Relaxed structures from a DFT study of Cl substituting for Si at the coincidence interface of Si-terminated CoSi2(111) with N-terminated wurtzite AlN(000-1)

They can include metastable forms and reference structures, such as a clean host or a free molecule. Learned potentials proposed many of the starting structures, and made any amorphous part.

A periodic cell (Al52ClCo36N52Si71), relaxed in r2SCAN with the first 53 atoms held:
212
Lattice="11.2757 0 0 -5.6379 9.765 0 -1.1469 0.1713 22.6088" pbc="T T T"
Co 1.336 0.037 0.411
Co 5.09 0.062 0.425
Co 3.143 3.246 0.444
Co -0.554 3.274 0.433
Co -2.417 6.636 0.377
Co 5.113 6.554 0.401
Co 3.284 9.759 0.373
Co 6.971 3.286 0.582
Si -0.534 5.492 1.172
Si 3.195 5.456 1.185
Si 1.358 8.713 1.197
Si 5.07 2.213 1.343
Si 8.859 2.172 1.307
Si 6.989 5.485 1.274
Si 5.119 8.709 1.316
Si -2.42 8.757 1.317
Si 1.305 2.182 1.351
N 0.176 6.709 19.482
N 4.488 2.232 19.63
N 7.559 2.936 19.614
N -0.649 3.712 19.625
N 2.351 4.533 19.625
N 5.415 5.24 19.62
N -2.798 5.924 19.609
N 3.19 7.514 19.621
N -2.012 8.928 19.637
N 0.988 9.7 19.614
N 9.715 0.719 19.677
N 1.488 1.466 19.693
N -5.023 8.213 19.681
Al 6.229 1.706 20.177
Al 4.09 4 20.186
Al 7.144 4.7 20.184
Al -1.04 5.482 20.207
Al 1.856 6.281 20.202
Al -0.272 8.388 20.196
Al 3.259 0.918 20.273
Al -1.973 2.517 20.271
Al 1.117 3.248 20.291
Al 4.889 6.96 20.266
Al -3.301 7.631 20.295
Al 2.716 9.279 20.291
Al 0.179 0.21 20.4
Si 0.177 4.501 22.486
Si -5.459 7.832 22.547
Si 2.111 7.807 22.468
Si -1.71 7.852 22.473
Si -1.66 1.294 22.553
Si 2.057 1.276 22.568
Si 5.848 1.311 22.583
Si 3.943 4.515 22.59
Si -3.594 4.557 22.588
Co 0.189 6.721 22.59
Si 8.878 0.026 2.749
Si -2.433 6.58 2.745
Si 1.346 6.563 2.7
Si 1.334 0.039 2.78
Si 5.078 0.05 2.773
Si -0.535 3.261 2.774
Si 3.197 3.264 2.798
Si 6.961 3.275 2.85
Si 5.097 6.566 2.753
Co -0.512 5.476 3.413
Co 3.193 5.479 3.433
Co 6.961 5.492 3.524
Co 1.339 8.721 3.457
Co 1.326 2.174 3.637
Co 5.066 2.177 3.632
Co 8.869 2.162 3.568
Co -2.437 8.742 3.58
Co 5.105 8.733 3.594
Si -2.403 4.386 4.159
Si -0.538 7.642 4.237
Si 1.342 4.378 4.281
Si 5.066 4.397 4.279
Si 3.207 7.638 4.292
Si -0.544 1.107 4.441
Si 6.979 1.101 4.36
Si -4.308 7.657 4.371
Si 3.184 1.106 4.472
Si -0.505 5.483 5.699
Si 3.176 5.498 5.726
Si 8.869 2.145 5.827
Si 6.93 5.513 5.774
Si 1.342 8.73 5.77
Si 1.326 2.134 5.939
Si 5.058 2.163 5.89
Si -2.463 8.746 5.865
Si 5.099 8.777 5.904
Co -2.427 4.398 6.391
Co -0.528 7.637 6.503
Co 1.367 4.409 6.592
Co 5.037 4.423 6.59
Co 3.177 7.647 6.574
Co 7.031 1.101 6.776
Co -4.305 7.672 6.752
Co -0.585 1.127 6.926
Co 3.154 1.052 6.965
Si 6.998 3.341 7.062
Si -0.571 3.385 7.11
Si -2.386 6.514 7.088
Si 5.043 6.58 7.163
Si 3.187 3.266 7.268
Si -0.526 9.749 7.264
Si 1.277 6.584 7.373
Si 3.192 9.661 7.56
Si -4.373 9.751 7.788
Si 5.268 3.78 8.737
Si -2.453 4.219 8.709
Si 1.1 4.517 8.799
Si 3.093 7.402 8.838
Si -0.814 7.512 8.794
Si 6.896 0.595 9.002
Si -4.667 7.425 8.996
Si -0.775 0.83 9.195
Co 7.149 2.794 9.229
Co -0.568 3.148 9.304
Co 4.879 5.955 9.259
Co -2.707 6.351 9.283
Co 3.532 2.469 9.406
Co -1.06 9.758 9.424
Co 1.077 6.624 9.734
Cl 3.201 4.547 10.039
Si 6.936 4.938 10.2
Co 2.884 9.236 10.16
Si -0.865 5.397 10.262
Co -4.872 9.504 10.286
Si 5.506 1.875 10.433
Si 8.926 2.166 10.364
Si 1.168 2.359 10.393
Si 4.821 7.801 10.542
Si -2.953 8.175 10.475
Si 0.426 8.578 10.543
Si 2.898 0.766 10.644
N 7.067 4.802 12.044
N 9.176 2.403 12.133
N 1.084 3.047 12.107
N -1.065 5.401 12.081
N 6.084 1.737 12.166
N 1.919 6.199 12.216
N 4.938 7.107 12.202
N -3.134 7.769 12.242
N 2.773 9.25 12.238
N 0.221 0.184 12.306
N -0.126 8.507 12.257
N 3.186 0.917 12.406
Al -0.675 3.618 12.642
N 4.099 3.977 12.641
Al 7.437 3.006 12.679
Al 2.349 4.466 12.727
Al -2.811 5.958 12.663
Al 0.255 6.681 12.733
Al 9.747 0.644 12.756
Al 5.33 5.286 12.756
Al 3.134 7.483 12.766
Al -4.949 8.261 12.827
Al 1.113 9.81 12.837
Al 1.455 1.39 12.944
Al 4.43 2.248 12.935
Al -1.864 8.984 12.903
N 7.519 2.978 14.596
N -0.693 3.678 14.563
N -2.838 5.949 14.58
N 0.157 6.723 14.643
N 9.734 0.713 14.669
N 2.264 4.46 14.677
N 5.433 5.3 14.677
N 3.22 7.483 14.68
N -4.982 8.223 14.711
N 1.062 9.758 14.707
N 1.479 1.457 14.79
N 4.51 2.162 14.798
N -1.96 8.96 14.751
Al 4.069 4.001 15.096
Al -2.002 2.46 15.209
Al 7.124 4.735 15.23
Al -1.116 5.436 15.183
Al 1.909 6.216 15.207
Al 0.174 0.2 15.305
Al 3.211 0.942 15.348
Al 6.249 1.729 15.299
Al 1.027 3.218 15.284
Al 4.959 7.001 15.275
Al -3.267 7.687 15.269
Al -0.225 8.47 15.268
Al 2.8 9.233 15.26
N -1.983 2.463 17.124
N 4.082 3.99 17.106
N 7.135 4.71 17.134
N -1.119 5.437 17.079
N 1.924 6.236 17.106
N -0.254 8.474 17.14
N 0.175 0.202 17.199
N 3.203 0.943 17.224
N 6.257 1.72 17.183
N 1.046 3.213 17.177
N 4.949 6.992 17.172
N -3.288 7.691 17.162
N 2.782 9.244 17.157
Al 0.183 6.705 17.628
Al 4.498 2.241 17.71
Al 7.568 2.96 17.723
Al -0.679 3.709 17.726
Al 2.356 4.492 17.699
Al 5.385 5.227 17.699
Al -2.829 5.946 17.715
Al 3.206 7.489 17.718
Al -1.993 8.947 17.742
Al 1.039 9.717 17.725
Al 9.721 0.714 17.766
Al 1.47 1.46 17.785
Al -5.02 8.219 17.776

A periodic cell (Al52ClCo36N52Si71), relaxed in r2SCAN with the first 53 atoms held:
212
Lattice="11.2757 0 0 -5.6379 9.765 0 -1.1469 0.1713 22.6088" pbc="T T T"
Co 1.336 0.037 0.411
Co 5.09 0.062 0.425
Co 3.143 3.246 0.444
Co -0.554 3.274 0.433
Co -2.417 6.636 0.377
Co 5.113 6.554 0.401
Co 3.284 9.759 0.373
Co 6.971 3.286 0.582
Si -0.534 5.492 1.172
Si 3.195 5.456 1.185
Si 1.358 8.713 1.197
Si 5.07 2.213 1.343
Si 8.859 2.172 1.307
Si 6.989 5.485 1.274
Si 5.119 8.709 1.316
Si -2.42 8.757 1.317
Si 1.305 2.182 1.351
N 0.176 6.709 19.482
N 4.488 2.232 19.63
N 7.559 2.936 19.614
N -0.649 3.712 19.625
N 2.351 4.533 19.625
N 5.415 5.24 19.62
N -2.798 5.924 19.609
N 3.19 7.514 19.621
N -2.012 8.928 19.637
N 0.988 9.7 19.614
N 9.715 0.719 19.677
N 1.488 1.466 19.693
N -5.023 8.213 19.681
Al 6.229 1.706 20.177
Al 4.09 4 20.186
Al 7.144 4.7 20.184
Al -1.04 5.482 20.207
Al 1.856 6.281 20.202
Al -0.272 8.388 20.196
Al 3.259 0.918 20.273
Al -1.973 2.517 20.271
Al 1.117 3.248 20.291
Al 4.889 6.96 20.266
Al -3.301 7.631 20.295
Al 2.716 9.279 20.291
Al 0.179 0.21 20.4
Si 0.177 4.501 22.486
Si -5.459 7.832 22.547
Si 2.111 7.807 22.468
Si -1.71 7.852 22.473
Si -1.66 1.294 22.553
Si 2.057 1.276 22.568
Si 5.848 1.311 22.583
Si 3.943 4.515 22.59
Si -3.594 4.557 22.588
Co 0.189 6.721 22.59
Si 1.347 6.537 2.714
Si -2.417 6.551 2.747
Si 3.23 9.773 2.747
Si 5.087 0.031 2.771
Si -0.533 3.247 2.777
Si 3.195 3.236 2.804
Si 6.973 3.249 2.845
Si 5.09 6.533 2.755
Si -4.301 9.785 2.792
Co -0.504 5.452 3.446
Co 3.186 5.435 3.459
Co 6.97 5.453 3.51
Co 1.336 8.691 3.465
Co 8.877 2.144 3.569
Co 1.319 2.153 3.645
Co 5.077 2.159 3.622
Co -2.418 8.711 3.572
Co 5.087 8.704 3.575
Si -2.403 4.362 4.196
Si 1.335 4.334 4.341
Si 5.078 4.366 4.283
Si -4.306 7.618 4.301
Si -0.539 7.612 4.289
Si 3.203 7.597 4.3
Si -0.546 1.071 4.441
Si 6.986 1.075 4.353
Si 3.196 1.081 4.459
Si -0.5 5.438 5.743
Si 8.884 2.116 5.825
Si 3.184 5.405 5.754
Si 6.965 5.456 5.759
Si 1.341 8.681 5.764
Si 1.325 2.09 5.948
Si 5.088 2.135 5.879
Si -2.428 8.691 5.854
Si 5.069 8.71 5.865
Co -2.398 4.365 6.45
Co 5.077 4.372 6.609
Co 3.158 7.55 6.589
Co -4.314 7.621 6.603
Co -0.505 7.585 6.604
Co 1.346 4.332 6.722
Co 7.055 1.066 6.753
Co -0.602 1.035 6.921
Co 3.186 1.02 6.86
Si 7.028 3.296 7.082
Si -2.432 6.502 7.144
Si 5.068 6.535 7.133
Si -0.589 3.284 7.159
Si 3.223 3.237 7.293
Si -0.506 9.757 7.253
Si 1.308 6.505 7.388
Si 3.165 9.572 7.476
Si -4.35 9.649 7.616
Si 5.305 3.703 8.772
Si -2.329 4.14 8.754
Si 3.202 7.2 8.847
Si -4.487 7.355 8.879
Si -0.652 7.351 8.879
Si 6.967 0.508 8.988
Si 1.395 4.54 8.979
Si 10.304 0.533 9.214
Co 7.251 2.736 9.235
Co 5.067 5.868 9.245
Co 3.634 2.345 9.346
Co -0.379 3.151 9.345
Co -2.533 6.253 9.362
Co -0.912 9.581 9.424
Cl 1.417 1.893 9.856
Co 2.857 9.002 10.147
Co -4.758 9.412 10.086
Si 7.032 4.901 10.18
Co 1.449 6.43 10.167
Si 3.614 4.41 10.337
Si -0.701 5.29 10.342
Si 5.589 1.803 10.37
Si 9.083 2.206 10.364
Si 4.928 7.755 10.471
Si -2.883 8.101 10.477
Si 3.139 0.633 10.64
Si 0.6 8.478 10.566
N 7.072 4.806 12.039
N 6.065 1.789 12.142
N 9.211 2.438 12.136
N 3.967 4.141 12.123
N -1.052 5.429 12.134
N 0.249 0.231 12.206
N 1.912 6.28 12.216
N 4.975 7.17 12.185
N 2.778 9.298 12.236
N -3.121 7.785 12.252
N -0.096 8.516 12.259
N 3.185 0.961 12.352
N 1.048 3.238 12.5
Al 9.785 0.676 12.726
Al 7.464 3.017 12.653
Al 5.335 5.361 12.662
Al -2.805 5.976 12.664
Al 3.168 7.555 12.749
Al 4.381 2.359 12.796
Al -0.67 3.665 12.767
Al 2.239 4.548 12.823
Al 0.234 6.718 12.791
Al -4.923 8.335 12.801
Al 1.112 9.847 12.829
Al 1.418 1.508 12.854
Al -1.846 9.009 12.889
N 7.515 2.999 14.575
N 5.38 5.273 14.585
N -2.855 5.986 14.584
N 9.744 0.745 14.652
N 4.479 2.29 14.675
N -0.755 3.731 14.67
N 2.361 4.537 14.72
N 0.166 6.743 14.682
N 3.223 7.524 14.665
N -4.985 8.245 14.688
N -1.946 9.004 14.732
N 1.051 9.803 14.699
N 1.486 1.454 14.752
Al -2.018 2.478 15.233
Al 1.034 3.243 15.178
Al 7.111 4.753 15.195
Al -1.141 5.472 15.227
Al 1.93 6.271 15.247
Al 4.958 7.018 15.236
Al 2.804 9.276 15.246
Al 0.186 0.229 15.29
Al 3.206 0.997 15.297
Al 6.222 1.78 15.253
Al 4.076 4.045 15.266
Al -3.268 7.729 15.256
Al -0.221 8.506 15.272
N 6.235 1.744 17.148
N -1.999 2.47 17.14
N 1.052 3.234 17.132
N 7.121 4.731 17.109
N -1.127 5.468 17.108
N 1.927 6.261 17.128
N 4.954 6.999 17.144
N -0.256 8.497 17.14
N 2.781 9.262 17.147
N 0.175 0.219 17.191
N 3.215 0.974 17.187
N 4.092 4.006 17.162
N -3.288 7.718 17.152
Al 0.178 6.729 17.637
Al 4.499 2.242 17.736
Al 7.556 2.975 17.718
Al -0.675 3.72 17.708
Al 2.334 4.505 17.709
Al 5.397 5.254 17.723
Al -2.837 5.968 17.716
Al 3.213 7.511 17.721
Al -1.995 8.973 17.736
Al 1.038 9.739 17.718
Al 9.722 0.727 17.769
Al 1.471 1.486 17.764
Al -5.02 8.238 17.769

A periodic cell (Al52ClCo36N52Si71), relaxed in r2SCAN with the first 53 atoms held:
212
Lattice="11.2757 0 0 -5.6379 9.765 0 -1.1469 0.1713 22.6088" pbc="T T T"
Co 1.336 0.037 0.411
Co 5.09 0.062 0.425
Co 3.143 3.246 0.444
Co -0.554 3.274 0.433
Co -2.417 6.636 0.377
Co 5.113 6.554 0.401
Co 3.284 9.759 0.373
Co 6.971 3.286 0.582
Si -0.534 5.492 1.172
Si 3.195 5.456 1.185
Si 1.358 8.713 1.197
Si 5.07 2.213 1.343
Si 8.859 2.172 1.307
Si 6.989 5.485 1.274
Si 5.119 8.709 1.316
Si -2.42 8.757 1.317
Si 1.305 2.182 1.351
N 0.176 6.709 19.482
N 4.488 2.232 19.63
N 7.559 2.936 19.614
N -0.649 3.712 19.625
N 2.351 4.533 19.625
N 5.415 5.24 19.62
N -2.798 5.924 19.609
N 3.19 7.514 19.621
N -2.012 8.928 19.637
N 0.988 9.7 19.614
N 9.715 0.719 19.677
N 1.488 1.466 19.693
N -5.023 8.213 19.681
Al 6.229 1.706 20.177
Al 4.09 4 20.186
Al 7.144 4.7 20.184
Al -1.04 5.482 20.207
Al 1.856 6.281 20.202
Al -0.272 8.388 20.196
Al 3.259 0.918 20.273
Al -1.973 2.517 20.271
Al 1.117 3.248 20.291
Al 4.889 6.96 20.266
Al -3.301 7.631 20.295
Al 2.716 9.279 20.291
Al 0.179 0.21 20.4
Si 0.177 4.501 22.486
Si -5.459 7.832 22.547
Si 2.111 7.807 22.468
Si -1.71 7.852 22.473
Si -1.66 1.294 22.553
Si 2.057 1.276 22.568
Si 5.848 1.311 22.583
Si 3.943 4.515 22.59
Si -3.594 4.557 22.588
Co 0.189 6.721 22.59
Si 8.851 0.032 2.741
Si -2.437 6.571 2.743
Si 1.338 6.566 2.709
Si 5.084 6.561 2.749
Si 1.327 0.042 2.784
Si 5.076 0.051 2.771
Si -0.546 3.271 2.766
Si 3.197 3.266 2.794
Si 6.957 3.265 2.84
Co -0.523 5.481 3.422
Co 3.19 5.476 3.444
Co 6.947 5.465 3.513
Co 1.322 8.722 3.469
Co 1.316 2.186 3.61
Co 5.069 2.179 3.629
Co 8.859 2.169 3.565
Co -2.436 8.731 3.562
Co 5.071 8.74 3.566
Si -2.417 4.385 4.169
Si 1.329 4.376 4.278
Si 5.052 4.377 4.303
Si -4.328 7.636 4.266
Si -0.556 7.646 4.267
Si 3.188 7.638 4.294
Si -0.555 1.118 4.406
Si 3.181 1.106 4.437
Si 6.973 1.108 4.368
Si -0.548 5.489 5.699
Si 3.178 5.465 5.721
Si 8.863 2.164 5.822
Si 6.905 5.477 5.762
Si -2.471 8.72 5.841
Si 1.317 8.75 5.772
Si 5.022 8.779 5.846
Si 1.324 2.183 5.884
Si 5.053 2.171 5.891
Co -2.438 4.418 6.414
Co -4.396 7.654 6.546
Co 1.348 4.423 6.599
Co -0.56 7.63 6.581
Co 3.143 7.636 6.594
Co 5.007 4.369 6.665
Co 3.146 1.067 6.821
Co 7.055 1.096 6.806
Co -0.584 1.158 6.855
Si 7.001 3.334 7.092
Si -0.586 3.387 7.119
Si -2.512 6.543 7.149
Si 4.999 6.543 7.124
Si 1.279 6.592 7.234
Si -0.538 9.792 7.265
Si 3.134 3.223 7.391
Si -4.407 9.709 7.438
Si 3.257 9.651 7.573
Si -2.377 4.146 8.725
Si 5.207 3.608 8.786
Si 1.174 4.644 8.763
Si 6.666 7.246 8.759
Si 3.137 7.267 8.833
Si -0.827 7.463 8.815
Si 7.06 0.543 9.049
Si -0.628 0.843 9.133
Co 7.206 2.774 9.244
Co 4.921 5.74 9.226
Co -0.402 3.157 9.335
Co -2.588 6.256 9.386
Co -0.731 9.685 9.449
Co 3.592 2.198 9.485
Cl 2.704 0.2 10.081
Co 3.166 9.206 10.082
Si 6.987 4.888 10.203
Co -5.057 9.081 10.17
Si 9.057 2.163 10.336
Si -0.768 5.328 10.332
Co 1.608 6.226 10.27
Si 5.638 1.817 10.471
Si 1.529 3.003 10.457
Si 3.63 4.28 10.464
Si 0.705 8.329 10.49
Si 4.893 7.441 10.563
Si -3.313 7.756 10.661
N 9.241 2.408 12.123
N 7.079 4.768 12.081
N -1.029 5.39 12.145
N 0.253 0.196 12.235
N 6.143 1.764 12.205
N 1.161 3.146 12.213
N 4.041 4.071 12.227
N -0.085 8.469 12.166
N 2.803 9.253 12.213
N 1.928 6.216 12.279
N 4.928 7.051 12.299
N -3.164 7.731 12.378
Al 9.792 0.644 12.731
Al 7.51 2.989 12.695
Al -0.638 3.61 12.69
Al -2.791 5.908 12.727
N 3.266 0.962 12.756
Al 5.367 5.285 12.776
Al 0.238 6.693 12.793
Al 3.159 7.52 12.811
Al -4.984 8.291 12.847
Al 1.121 9.797 12.808
Al 1.518 1.376 12.885
Al 4.447 2.287 12.895
Al 2.327 4.511 12.871
Al -1.842 9.018 12.871
N 7.571 2.975 14.607
N -0.664 3.686 14.596
N -2.833 5.923 14.622
N 9.741 0.71 14.658
N 2.355 4.465 14.733
N 5.403 5.249 14.668
N 0.187 6.708 14.679
N 3.222 7.492 14.706
N -4.988 8.222 14.727
N -1.918 8.897 14.748
N 1.06 9.758 14.686
N 1.434 1.474 14.771
N 4.576 2.311 14.773
Al 3.238 0.962 15.115
Al -1.969 2.453 15.225
Al 7.132 4.711 15.243
Al -1.107 5.43 15.217
Al 0.181 0.21 15.308
Al 6.274 1.746 15.282
Al 1.049 3.204 15.299
Al 4.103 4.013 15.319
Al 1.933 6.231 15.259
Al 4.966 6.997 15.277
Al -3.253 7.689 15.266
Al -0.212 8.466 15.285
Al 2.803 9.252 15.263
N 3.221 0.953 17.125
N -1.971 2.462 17.133
N 7.133 4.708 17.14
N -1.111 5.437 17.099
N 1.934 6.237 17.133
N 0.182 0.203 17.203
N 6.266 1.718 17.171
N 1.061 3.222 17.184
N 4.092 3.998 17.197
N 4.957 6.984 17.17
N -3.284 7.692 17.163
N -0.238 8.475 17.15
N 2.79 9.249 17.158
Al 0.184 6.711 17.64
Al 4.5 2.21 17.711
Al 7.574 2.955 17.726
Al -0.669 3.706 17.734
Al 2.347 4.496 17.737
Al 5.405 5.24 17.736
Al -2.824 5.952 17.719
Al 3.217 7.497 17.726
Al -1.991 8.97 17.711
Al 1.048 9.72 17.729
Al 9.734 0.715 17.773
Al 1.502 1.454 17.757
Al -5.01 8.223 17.774

A periodic cell (Al52Co36N52Si72), relaxed in r2SCAN with the first 53 atoms held:
212
Lattice="11.2757 0 0 -5.6379 9.765 0 -1.1469 0.1713 22.6088" pbc="T T T"
Co 1.336 0.037 0.411
Co 5.09 0.062 0.425
Co 3.143 3.246 0.444
Co -0.554 3.274 0.433
Co -2.417 6.636 0.377
Co 5.113 6.554 0.401
Co 3.284 9.759 0.373
Co 6.971 3.286 0.582
Si -0.534 5.492 1.172
Si 3.195 5.456 1.185
Si 1.358 8.713 1.197
Si 5.07 2.213 1.343
Si 8.859 2.172 1.307
Si 6.989 5.485 1.274
Si 5.119 8.709 1.316
Si -2.42 8.757 1.317
Si 1.305 2.182 1.351
N 0.176 6.709 19.482
N 4.488 2.232 19.63
N 7.559 2.936 19.614
N -0.649 3.712 19.625
N 2.351 4.533 19.625
N 5.415 5.24 19.62
N -2.798 5.924 19.609
N 3.19 7.514 19.621
N -2.012 8.928 19.637
N 0.988 9.7 19.614
N 9.715 0.719 19.677
N 1.488 1.466 19.693
N -5.023 8.213 19.681
Al 6.229 1.706 20.177
Al 4.09 4 20.186
Al 7.144 4.7 20.184
Al -1.04 5.482 20.207
Al 1.856 6.281 20.202
Al -0.272 8.388 20.196
Al 3.259 0.918 20.273
Al -1.973 2.517 20.271
Al 1.117 3.248 20.291
Al 4.889 6.96 20.266
Al -3.301 7.631 20.295
Al 2.716 9.279 20.291
Al 0.179 0.21 20.4
Si 0.177 4.501 22.486
Si -5.459 7.832 22.547
Si 2.111 7.807 22.468
Si -1.71 7.852 22.473
Si -1.66 1.294 22.553
Si 2.057 1.276 22.568
Si 5.848 1.311 22.583
Si 3.943 4.515 22.59
Si -3.594 4.557 22.588
Co 0.189 6.721 22.59
Si 8.857 0.022 2.746
Si 1.339 6.556 2.715
Si 1.331 0.031 2.788
Si 5.08 0.04 2.771
Si -0.537 3.256 2.782
Si 3.196 3.259 2.797
Si -2.429 6.569 2.751
Si 5.087 6.553 2.752
Si 6.952 3.257 2.851
Co -0.516 5.469 3.431
Co 3.188 5.463 3.449
Co 6.954 5.466 3.511
Co 1.325 8.713 3.471
Co 8.858 2.157 3.57
Co -2.431 8.732 3.597
Co 5.08 8.728 3.572
Co 1.331 2.167 3.651
Co 5.055 2.161 3.659
Si -2.412 4.378 4.173
Si 1.331 4.366 4.31
Si 5.061 4.378 4.296
Si -4.323 7.63 4.303
Si -0.546 7.63 4.292
Si 3.191 7.625 4.298
Si -0.555 1.104 4.423
Si 6.973 1.09 4.377
Si 3.183 1.09 4.463
Si -0.516 5.475 5.724
Si 3.177 5.461 5.737
Si 8.855 2.143 5.83
Si 6.921 5.48 5.758
Si 1.328 8.714 5.784
Si 5.027 8.749 5.849
Si 5.043 2.136 5.937
Si -2.455 8.725 5.895
Si 1.341 2.128 5.955
Co -2.434 4.403 6.412
Co 1.364 4.389 6.645
Co 5.033 4.376 6.635
Co -4.364 7.647 6.605
Co -0.528 7.609 6.61
Co 3.15 7.617 6.593
Co 7.023 1.079 6.814
Co -0.593 1.126 6.866
Co 3.125 1.005 7.123
Si 7.004 3.323 7.086
Si -0.585 3.373 7.123
Si -2.469 6.521 7.135
Si 5.029 6.551 7.128
Si -0.511 9.729 7.323
Si 3.179 3.258 7.366
Si 1.298 6.538 7.393
Si -4.493 9.639 7.608
Si 3.216 9.64 7.555
Si -2.398 4.148 8.715
Si 5.248 3.688 8.792
Si 3.192 7.288 8.819
Si 1.323 4.465 8.89
Si -4.559 7.282 8.881
Si -0.757 7.417 8.863
Si 6.996 0.548 9.056
Si -0.717 0.877 9.129
Co 7.191 2.755 9.236
Co 4.989 5.822 9.227
Co -0.456 3.164 9.325
Co -2.587 6.254 9.353
Si 2.506 0.533 9.499
Co 3.556 2.401 9.467
Co -0.952 9.647 9.499
Co 1.539 6.338 10.142
Co 3.121 9.193 10.094
Si 6.996 4.894 10.182
Co -5.018 9.274 10.158
Si 9.015 2.193 10.343
Si -0.752 5.303 10.282
Si 5.55 1.816 10.424
Si 1.423 2.59 10.413
Si 3.595 4.432 10.4
Si 4.903 7.548 10.539
Si -2.946 8.121 10.46
Si 0.653 8.424 10.518
N 7.075 4.801 12.045
N 9.217 2.415 12.119
N 1.134 3.088 12.144
N -1.023 5.402 12.097
N 0.247 0.203 12.226
N 6.105 1.79 12.166
N 3.997 4.122 12.166
N 1.915 6.226 12.214
N -3.115 7.798 12.22
N -0.065 8.498 12.197
N 2.795 9.273 12.21
N 4.949 7.095 12.257
N 3.245 0.973 12.57
Al -2.79 5.976 12.632
Al 9.788 0.652 12.726
Al 7.482 3.014 12.666
Al -0.649 3.612 12.651
Al 5.35 5.315 12.724
Al 4.401 2.307 12.839
Al 2.28 4.504 12.805
Al 0.239 6.707 12.764
Al 3.154 7.528 12.772
Al -4.929 8.298 12.791
Al -1.836 9.061 12.833
Al 1.121 9.837 12.81
Al 1.524 1.364 12.886
N 9.746 0.718 14.649
N 7.556 2.991 14.582
N -0.668 3.693 14.567
N 5.391 5.256 14.625
N -2.836 5.957 14.557
N 4.541 2.308 14.728
N 2.333 4.468 14.682
N 0.183 6.721 14.654
N 3.219 7.497 14.675
N -4.971 8.227 14.685
N -1.924 8.941 14.718
N 1.061 9.782 14.683
N 1.454 1.471 14.764
Al 3.235 0.973 15.183
Al -1.979 2.464 15.204
Al 7.13 4.737 15.203
Al -1.116 5.444 15.182
Al 1.927 6.235 15.233
Al 4.968 7.007 15.243
Al -3.245 7.707 15.245
Al 2.803 9.258 15.25
Al 0.186 0.209 15.291
Al 6.256 1.767 15.263
Al 1.041 3.21 15.279
Al 4.085 4.023 15.281
Al -0.215 8.483 15.261
N 3.221 0.96 17.141
N -1.976 2.468 17.119
N 7.132 4.721 17.113
N -1.116 5.444 17.076
N 1.932 6.239 17.115
N 4.958 6.991 17.147
N -3.281 7.701 17.147
N -0.242 8.481 17.134
N 2.788 9.252 17.148
N 0.182 0.206 17.191
N 6.256 1.731 17.157
N 1.057 3.226 17.169
N 4.087 4.004 17.171
Al 0.182 6.715 17.631
Al 4.501 2.224 17.717
Al 7.57 2.965 17.715
Al -0.674 3.714 17.725
Al 2.344 4.5 17.73
Al 5.403 5.246 17.723
Al -2.826 5.958 17.711
Al 3.216 7.5 17.718
Al -1.989 8.969 17.717
Al 1.044 9.727 17.721
Al 9.731 0.719 17.766
Al 1.492 1.46 17.76
Al -5.011 8.225 17.768
